Relaxed structures from a DFT study of N in place of O at the 180° domain wall on (100) in polar orthorhombic (Pca21) Hf0.5Zr0.5O2

They can include metastable forms and reference structures, such as a clean host or a free molecule. Learned potentials proposed many of the starting structures, and made any amorphous part.

The defect with the wall at one place (Hf32NO127Zr32, charge -1), relaxed in r2SCAN+rVV10:
192
Lattice="5.0629 5.039 0 -5.0629 5.039 0 -0.0854 -0.0874 41.9046" pbc="T T T"
Hf -4.95 4.935 0.155
Hf 0.112 4.935 0.155
O -2.818 5.783 0.583
O 2.245 5.782 0.582
O -1.226 3.429 1.252
O -1.226 8.467 1.252
O 1.29 3.597 1.359
O 1.29 8.636 1.359
O -0.467 0.802 1.917
O -0.467 5.841 1.917
Zr -2.416 4.909 2.44
Zr 2.647 4.909 2.44
Hf 0.071 2.572 2.772
Hf 0.071 7.611 2.772
O -3.099 6.66 3.221
O 1.964 6.66 3.221
O -1.166 3.948 3.849
O 3.896 3.948 3.849
O -3.719 3.934 3.986
O 1.344 3.934 3.986
O -0.592 1.572 4.506
O -0.593 6.611 4.506
Zr -2.452 2.565 5.056
Zr -2.452 7.604 5.056
Hf 0.079 4.903 5.395
Hf 0.079 9.942 5.395
O -3.141 5.88 5.869
O 1.922 5.879 5.868
O -1.181 3.535 6.45
O -1.181 8.574 6.45
O 1.336 3.541 6.612
O 1.336 8.579 6.611
O -0.606 0.869 7.124
O -0.606 5.908 7.124
Zr -2.459 4.915 7.686
Zr 2.604 4.915 7.686
Hf 0.069 2.571 8.02
Hf 0.069 7.61 8.019
O -3.154 6.636 8.497
O 1.909 6.636 8.497
O -1.188 3.942 9.067
O 3.875 3.942 9.067
O -3.735 3.94 9.234
O 1.328 3.939 9.234
O -0.618 1.57 9.744
O -0.618 6.609 9.744
Zr -2.468 2.568 10.315
Zr -2.468 7.606 10.314
Hf 0.063 4.911 10.646
Hf 0.063 9.95 10.646
O -3.163 5.886 11.12
O 1.901 5.886 11.12
O -1.194 3.543 11.689
O -1.195 8.582 11.689
O 1.321 3.546 11.857
O 1.321 8.584 11.856
O -0.624 0.877 12.365
O -0.623 5.916 12.365
Zr -2.475 4.92 12.943
Zr 2.588 4.919 12.942
Hf 0.058 2.575 13.274
Hf 0.056 7.613 13.275
O -3.166 6.644 13.741
O 1.895 6.642 13.742
O -1.2 3.947 14.313
O 3.862 3.947 14.312
O -3.749 3.946 14.473
O 1.315 3.944 14.479
O -0.627 1.574 14.988
O -0.627 6.612 14.991
Zr -2.479 2.575 15.567
Zr 2.582 2.575 15.573
Hf 0.056 4.913 15.907
Hf 0.052 9.955 15.9
O -3.17 5.885 16.357
O 1.899 5.887 16.363
O -1.207 3.546 16.942
O -1.205 8.587 16.936
O 1.309 3.55 17.102
O 1.309 8.579 17.083
O -0.625 0.879 17.617
O -0.62 5.92 17.616
Zr -2.483 4.921 18.185
Zr 2.579 4.928 18.197
Hf 0.054 7.623 18.523
Hf 0.046 2.57 18.552
O -3.141 6.67 18.964
O 1.892 6.654 18.991
O -1.212 3.965 19.576
O 3.856 3.95 19.563
O -3.759 3.984 19.665
O 1.303 3.961 19.713
O -0.566 1.601 20.277
O -0.606 6.636 20.264
Zr -2.506 2.609 20.837
Zr 2.572 2.585 20.799
Hf 0.063 4.927 21.148
Hf -4.983 4.873 21.163
O 1.955 5.831 21.588
O -3.121 5.896 21.587
O -1.18 3.562 22.205
O -1.251 8.595 22.207
O 1.291 3.516 22.318
N 1.31 8.558 22.303
O -0.511 5.874 22.944
O -0.536 0.824 22.957
Zr -2.517 4.875 23.378
Zr 2.563 4.919 23.398
Hf 0.076 2.577 23.734
Hf 0.087 7.655 23.7
O -2.92 6.768 24.127
O 2.223 6.754 24.151
O -1.315 3.816 24.884
O 3.741 3.822 24.884
O -3.857 4.14 24.931
O 1.198 4.14 24.89
O 0.154 1.706 25.628
O 0.208 6.744 25.618
Zr 2.342 2.566 25.994
Zr 2.349 7.607 26.012
Hf -0.153 4.914 26.329
Hf 4.905 4.895 26.345
O -2.123 5.819 26.773
O 2.931 5.807 26.791
O 1.115 3.492 27.447
O 1.115 8.528 27.469
O -1.405 3.542 27.574
O -1.404 8.573 27.573
O 0.479 0.814 28.136
O 0.469 5.848 28.141
Zr -2.692 4.896 28.614
Zr 2.368 4.894 28.613
Hf -0.151 2.562 28.948
Hf -0.15 7.598 28.954
O -2.015 6.631 29.455
O 3.05 6.63 29.455
O 1.107 3.923 30.048
O -3.953 3.928 30.053
O -1.408 3.928 30.2
O 3.654 3.927 30.201
O 0.52 1.566 30.733
O 0.523 6.604 30.735
Zr -2.678 2.548 31.238
Zr 2.382 2.547 31.239
Hf -0.141 4.888 31.578
Hf -0.141 9.927 31.578
O -1.986 5.865 32.094
O 3.076 5.866 32.095
O 1.117 3.527 32.663
O 1.118 8.565 32.664
O -1.399 3.519 32.822
O -1.4 8.558 32.822
O 0.538 0.851 33.352
O 0.536 5.889 33.353
Zr -2.667 4.902 33.866
Zr 2.396 4.903 33.866
Hf -0.134 2.561 34.205
Hf -0.134 7.6 34.204
O -1.978 6.625 34.719
O 3.086 6.625 34.719
O -3.939 3.925 35.283
O 1.124 3.924 35.282
O -1.391 3.937 35.438
O 3.671 3.937 35.438
O 0.542 1.564 35.98
O 0.543 6.603 35.98
Zr -2.662 2.555 36.491
Zr 2.401 2.555 36.491
Hf -0.126 4.893 36.833
Hf -0.126 9.931 36.833
O -1.976 5.864 37.338
O 3.086 5.864 37.338
O 1.132 3.537 37.908
O 1.132 8.576 37.908
O -1.389 3.509 38.036
O -1.39 8.548 38.036
O 0.51 0.831 38.629
O 0.51 5.87 38.629
Zr -2.635 4.898 39.112
Zr 2.428 4.898 39.112
Hf -0.151 2.566 39.449
Hf -0.151 7.605 39.449
O -2.108 6.701 39.92
O 2.955 6.701 39.919
O -3.853 3.849 40.534
O 1.209 3.849 40.534
O -1.31 4.06 40.634
O 3.753 4.06 40.634
O 0.189 1.657 41.27
O 0.189 6.696 41.27
Zr -2.642 2.521 41.733
Zr 2.42 2.521 41.733

The defect with the wall at one place (Hf32NO127Zr32, charge -1), relaxed in r2SCAN+rVV10:
192
Lattice="5.0629 5.039 0 -5.0629 5.039 0 -0.0854 -0.0874 41.9046" pbc="T T T"
Hf -4.949 4.934 0.154
Hf 0.113 4.934 0.155
O -2.819 5.783 0.583
O 2.244 5.782 0.583
O -1.224 3.428 1.251
O -1.224 8.467 1.251
O 1.292 3.595 1.36
O 1.292 8.634 1.36
O -0.467 0.801 1.917
O -0.467 5.84 1.917
Zr -2.414 4.907 2.44
Zr 2.649 4.907 2.44
Hf 0.074 2.571 2.772
Hf 0.074 7.61 2.772
O -3.097 6.657 3.222
O 1.966 6.657 3.222
O -1.163 3.946 3.848
O 3.899 3.946 3.848
O -3.716 3.932 3.986
O 1.347 3.932 3.986
O -0.59 1.57 4.506
O -0.589 6.609 4.506
Zr -2.449 2.562 5.057
Zr -2.449 7.602 5.057
Hf 0.083 4.901 5.395
Hf 0.083 9.94 5.394
O -3.138 5.877 5.87
O 1.925 5.877 5.869
O -1.176 3.532 6.449
O -1.176 8.571 6.449
O 1.34 3.538 6.612
O 1.34 8.577 6.612
O -0.602 0.866 7.124
O -0.602 5.905 7.124
Zr -2.454 4.912 7.686
Zr 2.609 4.912 7.686
Hf 0.074 2.568 8.019
Hf 0.074 7.607 8.019
O -3.15 6.632 8.498
O 1.912 6.632 8.498
O -1.182 3.939 9.067
O 3.88 3.938 9.067
O -3.73 3.936 9.235
O 1.333 3.935 9.235
O -0.613 1.566 9.743
O -0.613 6.605 9.743
Zr -2.462 2.564 10.315
Zr -2.462 7.602 10.315
Hf 0.068 4.908 10.646
Hf 0.068 9.946 10.646
O -3.159 5.883 11.122
O 1.905 5.883 11.121
O -1.189 3.539 11.688
O -1.189 8.578 11.688
O 1.327 3.542 11.859
O 1.327 8.58 11.857
O -0.62 0.874 12.364
O -0.62 5.912 12.364
Zr -2.469 4.915 12.943
Zr 2.594 4.914 12.943
Hf 0.063 2.57 13.274
Hf 0.062 7.607 13.275
O -3.163 6.637 13.743
O 1.898 6.635 13.744
O -1.194 3.941 14.312
O 3.868 3.941 14.311
O -3.743 3.939 14.476
O 1.321 3.937 14.482
O -0.625 1.567 14.986
O -0.624 6.605 14.989
Zr -2.474 2.568 15.569
Zr -2.476 7.608 15.575
Hf 0.06 4.909 15.907
Hf 0.057 9.95 15.899
O -3.169 5.882 16.361
O 1.899 5.884 16.367
O -1.201 3.541 16.94
O -1.2 8.582 16.935
O 1.315 3.547 17.109
O 1.314 8.576 17.089
O -0.628 0.876 17.611
O -0.622 5.917 17.611
Zr -2.478 4.914 18.189
Zr 2.585 4.922 18.2
Hf 0.055 7.615 18.523
Hf 0.049 2.561 18.552
O 1.886 6.641 18.999
O -3.148 6.654 18.973
O 3.86 3.942 19.56
O -1.208 3.955 19.573
O 1.31 3.947 19.727
O -3.754 3.973 19.679
O -0.621 6.617 20.248
O -0.582 1.579 20.258
Zr -2.503 2.596 20.842
Zr 2.576 2.575 20.802
Hf 0.065 4.923 21.15
Hf 0.081 9.909 21.169
O 1.927 5.843 21.611
O -3.158 5.918 21.622
O -1.162 3.539 22.192
O -1.239 8.575 22.196
N 1.324 8.567 22.332
O 1.307 3.527 22.358
O -0.635 0.861 22.909
O -0.593 5.896 22.896
Zr -2.493 4.859 23.388
Zr 2.578 4.9 23.414
Hf 0.082 7.632 23.712
Hf 0.062 2.557 23.756
O -3.161 6.634 24.246
O 1.925 6.625 24.265
O -1.218 3.887 24.835
O 3.846 3.909 24.83
O -3.761 3.939 24.984
O 1.297 3.948 24.953
O -0.531 1.592 25.604
O -0.535 6.635 25.614
Zr -2.499 2.531 26.026
Zr -2.489 7.56 26.006
Hf 0.069 4.871 26.349
Hf 0.069 9.9 26.356
O -2.882 5.717 26.768
O 2.179 5.715 26.768
O 1.205 3.302 27.521
O -1.316 3.638 27.513
O 1.203 8.343 27.534
O -1.316 8.675 27.513
O 0.178 0.699 28.25
O 0.176 5.735 28.251
Zr -2.715 4.876 28.638
Zr 2.346 4.872 28.635
Hf -0.151 2.545 28.96
Hf -0.155 7.581 28.964
O -2.128 6.675 29.402
O 2.936 6.673 29.399
O -3.947 3.955 30.083
O 1.116 3.953 30.081
O -1.402 3.907 30.197
O 3.661 3.906 30.199
O 0.477 1.595 30.759
O 0.478 6.634 30.76
Zr -2.69 2.551 31.24
Zr 2.371 2.552 31.242
Hf -0.148 4.887 31.58
Hf -0.148 9.927 31.58
O -2.011 5.855 32.074
O 3.051 5.855 32.074
O 1.112 3.524 32.674
O 1.112 8.562 32.674
O -1.405 3.52 32.821
O -1.405 8.56 32.822
O 0.523 0.846 33.357
O 0.522 5.884 33.358
Zr -2.674 4.902 33.865
Zr 2.389 4.902 33.865
Hf -0.139 2.562 34.206
Hf -0.139 7.602 34.206
O -1.988 6.628 34.713
O 3.076 6.628 34.713
O -3.942 3.927 35.286
O 1.121 3.927 35.286
O -1.395 3.937 35.438
O 3.668 3.937 35.438
O 0.535 1.567 35.982
O 0.536 6.606 35.981
Zr -2.665 2.555 36.49
Zr 2.398 2.555 36.49
Hf -0.128 4.892 36.833
Hf -0.129 9.931 36.833
O -1.981 5.863 37.335
O 3.082 5.863 37.335
O 1.131 3.536 37.909
O 1.131 8.575 37.909
O -1.391 3.509 38.035
O -1.391 8.548 38.035
O 0.507 0.829 38.63
O 0.507 5.868 38.63
Zr -2.636 4.897 39.111
Zr 2.427 4.897 39.111
Hf -0.152 2.566 39.449
Hf -0.152 7.605 39.449
O -2.111 6.701 39.918
O 2.952 6.701 39.918
O -3.853 3.848 40.535
O 1.21 3.848 40.535
O -1.31 4.06 40.633
O 3.753 4.06 40.633
O 0.185 1.657 41.271
O 0.185 6.696 41.271
Zr -2.64 2.521 41.733
Zr 2.422 2.521 41.733

The defect with the wall at one place (Hf32NO127Zr32, charge -1), relaxed in r2SCAN+rVV10:
192
Lattice="5.0629 5.039 0 -5.0629 5.039 0 -0.0854 -0.0874 41.9046" pbc="T T T"
Hf -4.936 4.95 0.149
Hf 0.127 4.95 0.149
O -2.968 5.855 0.556
O 2.095 5.855 0.556
O -1.142 3.537 1.242
O -1.142 8.576 1.242
O 1.376 3.587 1.36
O 1.376 8.626 1.36
O -0.51 0.862 1.914
O -0.51 5.901 1.914
Zr -2.399 4.936 2.432
Zr 2.664 4.936 2.432
Hf 0.122 2.601 2.766
Hf 0.123 7.64 2.766
O -3.08 6.674 3.228
O 1.983 6.674 3.228
O -1.137 3.97 3.835
O 3.926 3.97 3.835
O -3.683 3.963 3.988
O 1.38 3.963 3.988
O -0.554 1.602 4.508
O -0.554 6.641 4.508
Zr -2.413 2.59 5.057
Zr -2.413 7.628 5.057
Hf -4.95 4.932 5.392
Hf 0.113 4.932 5.392
O -3.107 5.906 5.87
O 1.956 5.906 5.87
O -1.145 3.562 6.446
O -1.145 8.601 6.446
O 1.371 3.565 6.612
O 1.371 8.604 6.612
O -0.573 0.893 7.123
O -0.573 5.932 7.123
Zr -2.425 4.937 7.686
Zr 2.639 4.937 7.686
Hf 0.105 2.593 8.019
Hf 0.104 7.633 8.019
O -3.122 6.657 8.498
O 1.941 6.657 8.498
O -1.153 3.961 9.066
O 3.91 3.961 9.066
O -3.7 3.959 9.236
O 1.363 3.959 9.236
O -0.584 1.588 9.743
O -0.585 6.628 9.743
Zr -2.434 2.585 10.315
Zr -2.434 7.624 10.315
Hf -4.967 4.929 10.647
Hf 0.096 4.93 10.646
O -3.132 5.904 11.122
O 1.932 5.904 11.122
O -1.161 3.56 11.688
O -1.161 8.599 11.688
O 1.354 3.563 11.859
O 1.353 8.6 11.858
O -0.594 0.894 12.365
O -0.594 5.933 12.364
Zr -2.442 4.933 12.944
Zr 2.621 4.933 12.944
Hf 0.089 2.589 13.275
Hf 0.088 7.626 13.276
O -3.138 6.654 13.744
O 1.923 6.652 13.745
O -1.169 3.957 14.312
O 3.893 3.957 14.312
O -3.717 3.956 14.478
O 1.347 3.954 14.484
O -0.6 1.583 14.986
O -0.6 6.621 14.989
Zr -2.45 2.583 15.57
Zr -2.452 7.622 15.576
Hf -4.984 4.926 15.9
Hf 0.084 4.924 15.908
O -3.147 5.897 16.363
O 1.921 5.9 16.369
O -1.178 3.554 16.94
O -1.177 8.595 16.935
O 1.338 3.561 17.111
O 1.337 8.59 17.092
O -0.609 0.889 17.61
O -0.603 5.931 17.611
Zr -2.456 4.925 18.191
Zr 2.606 4.934 18.202
Hf 0.076 7.627 18.524
Hf 0.069 2.572 18.553
O 1.902 6.649 19.003
O -3.132 6.662 18.976
O -1.188 3.964 19.573
O 3.88 3.951 19.561
O -3.733 3.981 19.686
O 1.33 3.954 19.733
O -0.608 6.624 20.243
O -0.57 1.585 20.253
Zr -2.485 2.603 20.846
Zr 2.595 2.582 20.805
Hf 0.079 4.932 21.15
Hf -4.968 4.878 21.171
O -3.152 5.932 21.631
O 1.934 5.855 21.618
O -1.146 3.547 22.19
O -1.224 8.582 22.196
N 1.34 8.575 22.345
O 1.323 3.537 22.373
O -0.64 0.878 22.892
O -0.595 5.913 22.879
Zr -2.479 4.868 23.392
Zr 2.591 4.908 23.419
Hf 0.093 7.634 23.716
Hf 0.07 2.558 23.759
O -3.182 6.612 24.273
O 1.904 6.603 24.292
O -1.199 3.903 24.83
O 3.867 3.926 24.827
O -3.741 3.922 25.021
O 1.318 3.93 24.99
O -0.609 1.558 25.555
O -0.619 6.594 25.562
Zr -2.48 2.538 26.04
Zr -2.471 7.567 26.019
Hf 0.052 4.88 26.369
Hf 0.054 9.912 26.377
O -3.143 5.832 26.885
O 1.917 5.83 26.884
O -1.221 3.538 27.469
O -1.221 8.574 27.468
O 1.294 3.478 27.579
O 1.294 8.521 27.593
O -0.535 0.795 28.232
O -0.531 5.829 28.235
Zr 2.557 4.89 28.648
Zr -2.502 4.895 28.652
Hf 0.068 2.565 28.979
Hf 0.064 7.601 28.983
O -2.883 6.75 29.393
O 2.175 6.745 29.393
O -1.322 3.786 30.142
O 3.74 3.789 30.143
O -3.867 4.119 30.154
O 1.195 4.118 30.151
O 0.173 1.685 30.873
O 0.17 6.724 30.876
Zr 2.34 2.548 31.269
Zr 2.339 7.586 31.267
Hf -0.163 4.88 31.594
Hf 4.901 4.881 31.594
O -2.138 5.786 32.025
O 2.926 5.787 32.026
O 1.105 3.47 32.707
O 1.105 8.508 32.708
O -1.412 3.515 32.821
O -1.412 8.554 32.821
O 0.462 0.789 33.392
O 0.462 5.827 33.392
Zr -2.702 4.87 33.872
Zr 2.361 4.87 33.873
Hf -0.164 2.537 34.212
Hf -0.164 7.576 34.212
O -2.035 6.614 34.694
O 3.028 6.614 34.694
O -3.966 3.901 35.301
O 1.097 3.9 35.301
O -1.419 3.907 35.435
O 3.644 3.907 35.435
O 0.488 1.55 36.006
O 0.488 6.589 36.006
Zr 2.371 2.526 36.495
Zr 2.371 7.565 36.495
Hf -0.163 4.859 36.836
Hf -0.163 9.898 36.836
O -2.043 5.806 37.311
O 3.02 5.806 37.311
O 1.111 3.515 37.917
O 1.111 8.554 37.917
O -1.404 3.466 38.024
O -1.404 8.505 38.024
O 0.411 0.775 38.672
O 0.411 5.814 38.672
Zr -2.674 4.876 39.112
Zr 2.388 4.876 39.112
Hf -0.184 2.547 39.441
Hf -0.184 7.586 39.441
O -2.298 6.733 39.827
O 2.765 6.733 39.827
O -3.858 3.769 40.583
O 1.205 3.769 40.583
O -1.312 4.101 40.591
O 3.751 4.101 40.591
O -0.294 1.666 41.312
O -0.294 6.705 41.312
Zr -2.463 2.526 41.729
Zr -2.463 7.565 41.729
